Relaxed structures from a DFT study of the aqueous cleavage of the Si-O bond of Si(OH)3-OSi(OH)3 (a cluster model of SiO2) by HF; 3 further explicit waters

They can include metastable forms and fragments. Learned potentials proposed many of the starting structures.

The reactants' complex (1 F, 13 H, 10 O and 2 Si atoms, singlet), relaxed in B3LYP-D4 in a continuum of water:
26
pbc="F F F"
O 1.344 -1.28 0.488
Si 1.997 0.088 -0.151
O 2.125 -0.085 -1.762
O 3.529 0.349 0.34
O 1.042 1.346 0.255
Si -0.481 1.9 0.473
O -1.527 1.088 -0.49
O -0.59 3.452 -0.005
O -0.875 1.769 2.052
F -2.308 -1.276 0.431
O -0.473 -0.278 -2.686
O -0.709 -2.293 -0.985
O -0.535 -0.937 2.398
H 0.77 -1.197 1.296
H 1.276 -0.149 -2.258
H 3.721 0.417 1.287
H -1.921 0.25 -0.133
H 0.085 4.087 0.277
H -0.766 0.862 2.423
H 0.136 -2.101 -0.495
H -0.952 0.362 -2.111
H -0.82 -0.166 -3.584
H -1.507 -1.854 -0.318
H -0.675 -1.678 -1.777
H -0.588 -1.475 3.203
H -1.3 -1.2 1.83

The products' complex (1 F, 13 H, 10 O and 2 Si atoms, singlet), relaxed in B3LYP-D4 in a continuum of water:
26
pbc="F F F"
O 1.997 -1.014 -1.151
Si 1.078 0.105 -1.91
O 1.758 0.399 -3.369
O 1.051 1.57 -1.199
O -0.442 -0.512 -2.011
Si -0.915 -1.886 1.069
O 0.691 -1.634 1.208
O -1.231 -2.521 -0.389
O -1.769 -0.563 1.449
F -1.383 -3.028 2.1
O -0.295 1.676 1.159
O 1.571 0.411 2.726
O -2.516 1.12 -1.665
H 1.64 -1.35 -0.298
H 1.954 -0.351 -3.949
H 0.548 1.667 -0.351
H 1.032 -0.939 1.831
H -0.988 -1.913 -1.133
H -1.331 0.322 1.332
H -2.404 1.505 -0.78
H -0.643 2.534 1.447
H 0.397 1.421 1.814
H -1.212 0.121 -1.95
H 1.447 0.35 3.687
H -2.545 1.883 -2.263
H 2.509 0.627 2.6

An intermediate (1 F, 13 H, 10 O and 2 Si atoms, singlet), relaxed in B3LYP-D4 in a continuum of water:
26
pbc="F F F"
O -0.23 -2.33 0.415
Si -0.727 -1.16 1.443
O -0.489 -1.678 2.98
O -2.334 -0.898 1.399
O 0.052 0.226 1.101
Si 1.545 0.884 0.882
O 1.978 2.285 1.653
O 2.46 0.299 -0.394
O 0.693 2.038 -0.379
F 2.312 -0.12 2.018
O -0.81 0.869 -2.096
O -3.252 0.354 -0.848
O 0.814 -1.354 -1.909
H 0.127 -2.06 -0.467
H 0.408 -1.95 3.226
H -2.706 -0.455 0.598
H 2.532 2.148 2.435
H 3.169 -0.3 -0.112
H 1.269 2.659 -0.853
H -0.355 0.001 -2.177
H -1.685 0.675 -1.688
H 0.077 1.591 -1.071
H -3.73 1.176 -0.653
H -3.871 -0.176 -1.376
H 1.21 -1.912 -2.595
H 1.544 -0.811 -1.532

An intermediate (1 F, 13 H, 10 O and 2 Si atoms, singlet), relaxed in B3LYP-D4 in a continuum of water:
26
pbc="F F F"
O -2.52 0.415 -1.035
Si -1.911 0.395 0.505
O -2.403 1.696 1.374
O -2.529 -0.903 1.302
O -0.324 0.393 0.333
Si 1.105 1.041 1.046
O 1.292 -0.36 1.973
O 1.832 1.05 -0.493
O 0.257 2.376 1.629
F 2.572 1.691 1.718
O -0.951 -0.707 -2.986
O 0.91 -2.503 0.292
O 1.295 -1.084 -1.823
H -3.471 0.278 -1.163
H -1.626 2.241 1.628
H -2.467 -1.771 0.875
H 2.094 -0.368 2.516
H 2.759 1.332 -0.494
H 0.79 3 2.141
H -0.862 -0.083 -3.725
H 0.393 -0.936 -2.303
H -1.552 -0.266 -2.337
H 1.054 -1.813 0.989
H 1.587 -3.18 0.45
H 1.539 -0.199 -1.369
H 1.137 -1.735 -1.045

An intermediate (1 F, 13 H, 10 O and 2 Si atoms, singlet), relaxed in B3LYP-D4 in a continuum of water:
26
pbc="F F F"
O -2.655 -0.283 1.78
Si -1.859 -0.352 0.361
O -1.553 -1.877 -0.088
O -2.763 0.356 -0.795
O -0.419 0.498 0.479
Si 1.011 0.355 1.718
O 0.942 2.011 1.813
O 1.888 -0.339 0.473
O -0.024 -0.595 2.611
F 2.287 0.214 2.829
O 0.057 2.004 -1.457
O 0.255 0.086 -3.313
O 0.757 -1.875 -1.447
H -2.06 -0.437 2.539
H -0.733 -2.023 -0.63
H -3.13 1.241 -0.643
H 1.621 2.4 2.384
H 2.799 -0.567 0.711
H 0.349 -0.955 3.428
H 0.917 2.445 -1.365
H 0.158 1.359 -2.214
H -0.204 1.161 -0.317
H -0.607 -0.088 -3.721
H 0.423 -0.689 -2.724
H 1.261 -2.679 -1.643
H 1.279 -1.372 -0.769
